Relaxed crystal structures

Bi2Ge2S5 (P-3m1), relaxed in rev-vdW-DF2:
{"group": "P-3m1", "cell": {"a": 3.947, "c": 15.614}, "sites": [["Bi", "2c", 0, 0, 0.3181], ["Ge", "2d", "1/3", "2/3", 0.0983], ["S", "1a", 0, 0, 0], ["S", "2d", "1/3", "2/3", 0.4139], ["S", "2d", "1/3", "2/3", 0.8053]]}

Ge2Sb2Se5 (P-3m1), relaxed in r2SCAN+D4:
{"group": "P-3m1", "cell": {"a": 4.001, "c": 16.244}, "sites": [["Ge", "2d", "1/3", "2/3", 0.0996], ["Sb", "2c", 0, 0, 0.3146], ["Se", "1a", 0, 0, 0], ["Se", "2d", "1/3", "2/3", 0.4097], ["Se", "2d", "1/3", "2/3", 0.8032]]}

Sb2Si2Te5 (P-3m1), relaxed in r2SCAN+D4:
{"group": "P-3m1", "cell": {"a": 4.186, "c": 17.174}, "sites": [["Si", "2d", "1/3", "2/3", 0.0956], ["Sb", "2c", 0, 0, 0.3086], ["Te", "1a", 0, 0, 0], ["Te", "2d", "1/3", "2/3", 0.41], ["Te", "2d", "1/3", "2/3", 0.8119]]}
